Relaxed structures from a DFT study of a neutral Ga atom on Si's site in clean Si(001)-2×1, with its top layer of Sb

They can include metastable forms and reference structures, such as a clean host or a free molecule. Learned potentials proposed many of the starting structures, and made any amorphous part.

A slab (GaH32Sb16Si207, net moment 0.2 μB), relaxed in r2SCAN+rVV10 with the first 64 atoms held:
256
Lattice="15.3748 0 0 0 15.3748 0 0 0 32.5" pbc="T T F"
H 1.133 1.922 6
H 2.711 1.922 6
H 4.977 1.922 6
H 6.554 1.922 6
H 8.82 1.922 6
H 10.398 1.922 6
H 12.664 1.922 6
H 14.242 1.922 6
H 1.133 5.766 6
H 2.711 5.766 6
H 4.977 5.766 6
H 6.554 5.766 6
H 8.82 5.766 6
H 10.398 5.766 6
H 12.664 5.766 6
H 14.242 5.766 6
H 1.133 9.609 6
H 2.711 9.609 6
H 4.977 9.609 6
H 6.554 9.609 6
H 8.82 9.609 6
H 10.398 9.609 6
H 12.664 9.609 6
H 14.242 9.609 6
H 1.133 13.453 6
H 2.711 13.453 6
H 4.977 13.453 6
H 6.554 13.453 6
H 8.82 13.453 6
H 10.398 13.453 6
H 12.664 13.453 6
H 14.242 13.453 6
Si 0 1.922 6.968
Si 3.844 1.922 6.968
Si 7.687 1.922 6.968
Si 11.531 1.922 6.968
Si 0 5.766 6.968
Si 3.844 5.766 6.968
Si 7.687 5.766 6.968
Si 11.531 5.766 6.968
Si 0 9.609 6.968
Si 3.844 9.609 6.968
Si 7.687 9.609 6.968
Si 11.531 9.609 6.968
Si 0 13.453 6.968
Si 3.844 13.453 6.968
Si 7.687 13.453 6.968
Si 11.531 13.453 6.968
Si 0 0 8.327
Si 3.844 0 8.327
Si 7.687 0 8.327
Si 11.531 0 8.327
Si 0 3.844 8.327
Si 3.844 3.844 8.327
Si 7.687 3.844 8.327
Si 11.531 3.844 8.327
Si 0 7.687 8.327
Si 3.844 7.687 8.327
Si 7.687 7.687 8.327
Si 11.531 7.687 8.327
Si 0 11.531 8.327
Si 3.844 11.531 8.327
Si 7.687 11.531 8.327
Si 11.531 11.531 8.327
Si 1.922 0.001 9.682
Si 5.765 0.002 9.688
Si 9.61 -0.001 9.682
Si 13.453 0 9.688
Si 1.922 3.847 9.683
Si 5.761 3.844 9.683
Si 9.614 3.841 9.677
Si 13.452 3.846 9.688
Si 1.922 7.689 9.683
Si 5.766 7.689 9.692
Si 9.608 7.687 9.688
Si 13.452 7.688 9.689
Si 1.922 11.531 9.682
Si 5.76 11.535 9.682
Si 9.613 11.531 9.679
Si 13.452 11.53 9.688
Si 1.925 1.924 11.038
Si 5.769 1.924 11.049
Si 9.61 1.922 11.039
Si 13.455 1.923 11.048
Si 1.926 5.767 11.041
Si 5.774 5.758 11.047
Si 9.603 5.755 11.037
Si 1.924 9.61 11.041
Si 5.773 9.621 11.046
Si 9.602 9.616 11.04
Si 1.924 13.454 11.038
Si 5.769 13.454 11.049
Si 9.61 13.451 11.04
Si 13.454 13.452 11.048
Si 13.451 5.766 11.052
Si 13.449 9.609 11.052
Si 0.008 1.924 12.402
Si 3.841 1.926 12.402
Si 7.696 1.915 12.406
Si 11.527 1.924 12.402
Si 7.693 5.748 12.393
Si 0.007 5.769 12.402
Si 3.845 5.773 12.403
Si 11.52 5.772 12.404
Si 0.006 9.609 12.402
Si 3.843 9.608 12.402
Si 7.688 9.631 12.395
Si 11.519 9.604 12.406
Si 0.008 13.454 12.402
Si 3.84 13.455 12.402
Si 7.694 13.462 12.407
Si 11.526 13.452 12.403
Si 7.702 3.84 13.747
Si 7.701 11.537 13.749
Si 0.013 0.001 13.76
Si 3.838 0.003 13.76
Si 7.701 0.001 13.762
Si 11.525 0.001 13.76
Si 0.013 3.846 13.76
Si 3.84 3.849 13.76
Si 11.524 3.847 13.76
Si 0.013 7.689 13.764
Si 3.829 7.69 13.774
Ga 7.71 7.687 13.77
Si 11.533 7.687 13.778
Si 0.012 11.531 13.761
Si 3.839 11.531 13.76
Si 11.523 11.529 13.761
Si 1.926 0.003 15.139
Si 5.769 0.004 15.1
Si 9.614 0.002 15.141
Si 13.456 0.002 15.099
Si 1.927 3.847 15.137
Si 13.456 3.847 15.098
Si 5.774 3.853 15.096
Si 9.61 3.852 15.137
Si 1.916 7.691 15.136
Si 5.743 7.694 15.107
Si 13.464 7.689 15.097
Si 1.925 11.533 15.138
Si 5.772 11.53 15.098
Si 9.609 11.526 15.138
Si 13.455 11.532 15.099
Si 9.636 7.689 15.155
Si 5.771 1.929 16.446
Si 13.458 1.925 16.449
Si 5.764 5.776 16.448
Si 5.771 13.453 16.447
Si 13.458 13.454 16.449
Si 1.927 1.925 16.505
Si 9.616 1.928 16.502
Si 1.929 5.769 16.506
Si 9.633 5.773 16.51
Si 13.46 5.768 16.451
Si 1.928 9.612 16.506
Si 5.762 9.607 16.451
Si 9.632 9.605 16.51
Si 13.459 9.61 16.451
Si 1.927 13.455 16.505
Si 9.616 13.451 16.502
Si 3.879 1.927 17.834
Si 7.664 1.927 17.832
Si 11.567 1.926 17.836
Si 15.35 1.924 17.835
Si 3.878 5.762 17.839
Si 7.667 5.773 17.823
Si 11.573 5.758 17.845
Si 15.352 5.767 17.835
Si 3.876 9.622 17.842
Si 7.666 9.609 17.824
Si 11.572 9.622 17.845
Si 15.351 9.614 17.835
Si 3.878 13.456 17.835
Si 7.664 13.455 17.832
Si 11.566 13.455 17.836
Si 15.35 13.457 17.835
Si 3.892 0.004 19.191
Si 7.652 0.003 19.19
Si 11.58 0.003 19.192
Si 15.338 0.003 19.195
Si 3.891 3.843 19.2
Si 11.588 3.842 19.203
Si 15.34 3.845 19.195
Si 7.654 3.852 19.186
Si 3.895 7.691 19.189
Si 7.654 7.69 19.188
Si 11.582 7.69 19.191
Si 15.34 7.69 19.194
Si 3.89 11.539 19.201
Si 7.654 11.529 19.186
Si 11.588 11.539 19.203
Si 15.34 11.535 19.195
Si 1.929 0.004 20.465
Si 9.616 0.004 20.463
Si 1.927 3.844 20.469
Si 9.616 3.848 20.462
Si 1.931 7.691 20.463
Si 9.617 7.691 20.461
Si 1.926 11.538 20.47
Si 9.616 11.534 20.463
Si 5.772 0.004 20.633
Si 13.458 0.004 20.638
Si 5.778 3.848 20.632
Si 13.466 3.843 20.643
Si 5.774 7.691 20.631
Si 13.459 7.691 20.636
Si 5.777 11.535 20.633
Si 13.466 11.539 20.643
Si 1.928 1.923 21.794
Si 9.616 1.926 21.788
Si 1.931 5.769 21.79
Si 9.617 5.77 21.787
Si 1.931 9.612 21.789
Si 9.618 9.612 21.787
Si 1.929 13.459 21.795
Si 9.617 13.456 21.788
Si 5.775 1.926 22.026
Si 13.463 1.922 22.036
Si 5.775 5.769 22.026
Si 13.462 5.77 22.031
Si 5.776 9.612 22.026
Si 13.463 9.613 22.031
Si 5.775 13.456 22.026
Si 13.463 13.46 22.035
Si 3.743 1.927 23.249
Si 3.743 5.765 23.248
Si 7.807 5.773 23.248
Si 11.427 5.766 23.25
Si 3.744 9.616 23.248
Si 7.807 9.611 23.248
Si 11.428 9.615 23.25
Si 3.744 13.453 23.25
Si 0.12 1.921 23.258
Si 7.806 1.923 23.251
Si 11.427 1.928 23.25
Si 0.12 5.774 23.252
Si 0.12 9.611 23.252
Si 0.12 13.464 23.259
Si 7.806 13.461 23.25
Si 11.427 13.453 23.25
Sb 0.466 0.005 24.948
Sb 3.42 0.003 24.932
Sb 8.147 0.004 24.938
Sb 11.1 0.003 24.931
Sb 0.449 3.85 24.934
Sb 3.402 3.847 24.936
Sb 8.134 3.849 24.93
Sb 11.086 3.847 24.937
Sb 0.463 7.692 24.939
Sb 3.417 7.69 24.929
Sb 8.145 7.691 24.936
Sb 11.099 7.691 24.931
Sb 0.451 11.535 24.934
Sb 3.404 11.534 24.936
Sb 8.134 11.535 24.929
Sb 11.086 11.534 24.937

A slab (GaH32Sb16Si207), relaxed in r2SCAN+rVV10 with the first 64 atoms held:
256
Lattice="15.3748 0 0 0 15.3748 0 0 0 32.5" pbc="T T F"
H 1.133 1.922 6
H 2.711 1.922 6
H 4.977 1.922 6
H 6.554 1.922 6
H 8.82 1.922 6
H 10.398 1.922 6
H 12.664 1.922 6
H 14.242 1.922 6
H 1.133 5.766 6
H 2.711 5.766 6
H 4.977 5.766 6
H 6.554 5.766 6
H 8.82 5.766 6
H 10.398 5.766 6
H 12.664 5.766 6
H 14.242 5.766 6
H 1.133 9.609 6
H 2.711 9.609 6
H 4.977 9.609 6
H 6.554 9.609 6
H 8.82 9.609 6
H 10.398 9.609 6
H 12.664 9.609 6
H 14.242 9.609 6
H 1.133 13.453 6
H 2.711 13.453 6
H 4.977 13.453 6
H 6.554 13.453 6
H 8.82 13.453 6
H 10.398 13.453 6
H 12.664 13.453 6
H 14.242 13.453 6
Si 0 1.922 6.968
Si 3.844 1.922 6.968
Si 7.687 1.922 6.968
Si 11.531 1.922 6.968
Si 0 5.766 6.968
Si 3.844 5.766 6.968
Si 7.687 5.766 6.968
Si 11.531 5.766 6.968
Si 0 9.609 6.968
Si 3.844 9.609 6.968
Si 7.687 9.609 6.968
Si 11.531 9.609 6.968
Si 0 13.453 6.968
Si 3.844 13.453 6.968
Si 7.687 13.453 6.968
Si 11.531 13.453 6.968
Si 0 0 8.327
Si 3.844 0 8.327
Si 7.687 0 8.327
Si 11.531 0 8.327
Si 0 3.844 8.327
Si 3.844 3.844 8.327
Si 7.687 3.844 8.327
Si 11.531 3.844 8.327
Si 0 7.687 8.327
Si 3.844 7.687 8.327
Si 7.687 7.687 8.327
Si 11.531 7.687 8.327
Si 0 11.531 8.327
Si 3.844 11.531 8.327
Si 7.687 11.531 8.327
Si 11.531 11.531 8.327
Si 1.922 0.001 9.682
Si 5.765 0.002 9.688
Si 9.61 -0.001 9.682
Si 13.453 0 9.688
Si 1.922 3.846 9.683
Si 5.761 3.844 9.683
Si 9.614 3.841 9.677
Si 13.452 3.846 9.688
Si 1.922 7.688 9.683
Si 5.766 7.689 9.692
Si 9.608 7.687 9.688
Si 13.452 7.688 9.689
Si 1.922 11.531 9.682
Si 5.76 11.535 9.682
Si 9.613 11.531 9.679
Si 13.452 11.529 9.688
Si 1.924 1.924 11.038
Si 5.769 1.924 11.049
Si 9.609 1.922 11.039
Si 13.454 1.923 11.048
Si 1.926 5.767 11.041
Si 5.774 5.758 11.047
Si 9.603 5.755 11.037
Si 1.924 9.61 11.041
Si 5.773 9.621 11.046
Si 9.601 9.616 11.04
Si 1.923 13.453 11.038
Si 5.768 13.454 11.049
Si 9.609 13.451 11.04
Si 13.453 13.452 11.048
Si 13.451 5.766 11.052
Si 13.449 9.608 11.052
Si 0.008 1.924 12.402
Si 3.84 1.925 12.402
Si 7.695 1.915 12.406
Si 11.526 1.923 12.402
Si 7.693 5.748 12.393
Si 0.007 5.768 12.402
Si 3.845 5.773 12.403
Si 11.52 5.772 12.404
Si 0.006 9.609 12.402
Si 3.843 9.607 12.402
Si 7.688 9.63 12.394
Si 11.518 9.604 12.406
Si 0.007 13.453 12.402
Si 3.839 13.454 12.402
Si 7.694 13.462 12.407
Si 11.526 13.452 12.403
Si 7.701 3.84 13.748
Si 7.7 11.537 13.749
Si 0.012 0.001 13.76
Si 3.837 0.002 13.76
Si 7.7 0.001 13.762
Si 11.524 0 13.76
Si 0.013 3.846 13.761
Si 3.839 3.849 13.76
Si 11.523 3.847 13.76
Si 0.012 7.688 13.764
Si 3.827 7.69 13.775
Ga 7.708 7.687 13.77
Si 11.532 7.687 13.778
Si 0.012 11.531 13.761
Si 3.839 11.53 13.76
Si 11.522 11.528 13.761
Si 1.925 0.002 15.139
Si 5.768 0.003 15.101
Si 9.613 0.001 15.141
Si 13.455 0.001 15.099
Si 1.927 3.847 15.137
Si 13.455 3.846 15.098
Si 5.773 3.852 15.096
Si 9.61 3.851 15.137
Si 1.915 7.69 15.137
Si 5.743 7.693 15.107
Si 13.463 7.688 15.097
Si 1.925 11.533 15.138
Si 5.771 11.529 15.098
Si 9.609 11.525 15.138
Si 13.454 11.531 15.099
Si 9.635 7.688 15.155
Si 5.77 1.929 16.446
Si 13.457 1.924 16.448
Si 5.762 5.775 16.449
Si 5.769 13.452 16.447
Si 13.457 13.453 16.449
Si 1.926 1.925 16.505
Si 9.615 1.927 16.502
Si 1.928 5.768 16.506
Si 9.631 5.772 16.51
Si 13.458 5.767 16.451
Si 1.927 9.611 16.507
Si 5.76 9.606 16.451
Si 9.63 9.604 16.51
Si 13.458 9.61 16.451
Si 9.615 13.45 16.502
Si 1.926 13.454 16.505
Si 3.878 1.925 17.835
Si 7.663 1.927 17.832
Si 11.566 1.924 17.836
Si 15.349 1.925 17.835
Si 3.876 5.762 17.84
Si 7.665 5.771 17.823
Si 11.571 5.758 17.845
Si 15.35 5.765 17.835
Si 3.874 9.62 17.842
Si 7.664 9.609 17.824
Si 11.57 9.62 17.844
Si 15.35 9.614 17.835
Si 3.877 13.456 17.835
Si 7.663 13.453 17.833
Si 11.565 13.455 17.836
Si 15.349 13.455 17.835
Si 3.892 0.003 19.193
Si 7.652 0.002 19.188
Si 11.58 0.002 19.194
Si 15.338 0.002 19.193
Si 3.888 3.843 19.198
Si 11.585 3.841 19.201
Si 15.338 3.844 19.197
Si 7.652 3.851 19.188
Si 3.895 7.69 19.191
Si 7.654 7.69 19.185
Si 11.582 7.689 19.192
Si 15.34 7.689 19.191
Si 3.888 11.538 19.199
Si 7.652 11.528 19.188
Si 11.585 11.538 19.201
Si 15.338 11.535 19.197
Si 1.927 0.003 20.464
Si 9.614 0.003 20.462
Si 1.925 3.843 20.47
Si 9.615 3.846 20.463
Si 1.929 7.69 20.462
Si 9.615 7.69 20.46
Si 1.924 11.537 20.471
Si 9.615 11.533 20.463
Si 5.774 0.003 20.633
Si 13.461 0.003 20.637
Si 5.773 3.847 20.633
Si 13.461 3.842 20.644
Si 5.776 7.69 20.631
Si 13.461 7.69 20.635
Si 5.772 11.533 20.633
Si 13.461 11.538 20.643
Si 1.927 1.921 21.794
Si 9.615 1.925 21.788
Si 1.929 5.769 21.789
Si 9.616 5.769 21.787
Si 1.93 9.611 21.789
Si 9.617 9.611 21.787
Si 1.927 13.459 21.794
Si 9.615 13.455 21.788
Si 5.774 1.925 22.026
Si 13.462 1.921 22.036
Si 5.775 5.769 22.026
Si 13.461 5.769 22.03
Si 5.774 9.611 22.026
Si 13.461 9.612 22.03
Si 5.774 13.455 22.026
Si 13.462 13.459 22.036
Si 3.742 1.92 23.25
Si 7.805 1.927 23.25
Si 3.742 5.77 23.248
Si 7.807 5.767 23.249
Si 11.427 5.771 23.249
Si 3.742 9.608 23.249
Si 7.806 9.615 23.248
Si 11.427 9.608 23.249
Si 3.743 13.458 23.25
Si 7.805 13.454 23.25
Si 0.119 1.924 23.258
Si 11.425 1.92 23.251
Si 0.119 5.768 23.252
Si 0.119 9.615 23.251
Si 0.119 13.46 23.259
Si 11.426 13.459 23.25
Sb 0.455 0.004 24.944
Sb 3.407 0.002 24.938
Sb 8.13 0.003 24.932
Sb 11.081 0.002 24.939
Sb 0.461 3.848 24.938
Sb 3.415 3.846 24.93
Sb 8.147 3.847 24.935
Sb 11.1 3.846 24.93
Sb 0.449 7.691 24.933
Sb 3.401 7.689 24.936
Sb 8.135 7.691 24.931
Sb 11.087 7.689 24.937
Sb 0.461 11.534 24.937
Sb 3.415 11.532 24.93
Sb 8.147 11.534 24.935
Sb 11.1 11.533 24.93
